Relaxed point defects in Se3Ca4As2Al2 (R-3m)

Each is one defect in a periodic cell, named by the atoms that it adds and removes. Nearby atoms may have rearranged, and its site needn't be the most stable one. Unless it was free, the lattice is the bulk crystal's, which may come from another functional.

One Se vacancy (Al14As14Ca28Se20), relaxed in r2SCAN:
76
Lattice="8.1704 7.0758 0 -18.3835 -3.5379 0 0 -2.3586 18.8372" pbc="T T T"
Se -12.255 0 0.006
Se -8.168 -0.015 0.018
Se -4.073 0.01 0.017
Se 0 0.001 0.009
Se -6.143 3.543 0.018
Se -2.043 3.537 0.009
Se 2.042 3.538 0.01
Ca 4.088 4.721 1.75
Ca -12.26 -2.359 1.75
Ca -16.367 -2.344 1.764
Ca -10.211 1.176 1.75
Ca -6.127 1.179 1.754
Ca -2.017 1.194 1.764
Ca -0.001 4.687 1.764
Se -14.311 -1.177 3.493
Se -10.209 -1.192 3.494
Se -6.135 -1.19 3.495
Se -8.174 2.369 3.495
Se -4.073 2.356 3.495
Se 6.137 5.908 3.494
Ca -12.256 0 5.228
Ca -8.172 0.001 5.233
Ca -4.086 -0.003 5.233
Ca 0.003 0.037 5.216
Ca -6.124 3.539 5.233
Ca -2.01 3.517 5.216
Ca 2.01 3.52 5.217
As -12.246 -2.361 7.125
As -8.171 -2.358 7.14
As -10.214 1.188 7.125
As -6.128 1.18 7.14
As -2.042 1.178 7.138
As 2.045 1.18 7.14
As 4.078 4.711 7.126
Al -14.293 -1.182 8.135
Al -10.215 -1.173 8.135
Al -6.128 -1.182 8.138
Al -2.049 -1.182 8.134
Al -8.175 2.359 8.138
Al -4.085 2.361 8.138
Al -0.001 2.358 8.137
Al -10.212 -1.176 10.693
Al -6.127 -1.178 10.695
Al -2.045 -1.18 10.692
Al -8.169 2.358 10.695
Al -4.085 2.359 10.695
Al 0.001 2.359 10.694
Al 4.088 2.357 10.693
As -14.299 -3.538 11.698
As -12.256 0.001 11.699
As -8.17 0 11.699
As -4.086 0.001 11.699
As -0.002 -0.001 11.696
As -2.043 3.54 11.696
As 2.043 3.537 11.696
Ca -12.256 -2.358 13.609
Ca -8.17 -2.359 13.609
Ca -4.086 -2.358 13.609
Ca -10.214 1.18 13.608
Ca -6.129 1.179 13.61
Ca -2.043 1.18 13.608
Ca 2.042 1.179 13.608
Se -16.342 -4.719 15.353
Se -10.213 -1.18 15.353
Se -6.128 -1.18 15.355
Se -2.045 -1.178 15.353
Se -4.086 2.359 15.353
Se 0.002 2.36 15.353
Se 4.085 2.358 15.353
Ca -14.3 -3.539 17.098
Ca -10.211 -3.539 17.098
Ca -8.172 -0.005 17.102
Ca -4.089 0.003 17.102
Ca 0 0 17.096
Ca 2.047 3.539 17.102
Ca 6.128 3.54 17.098
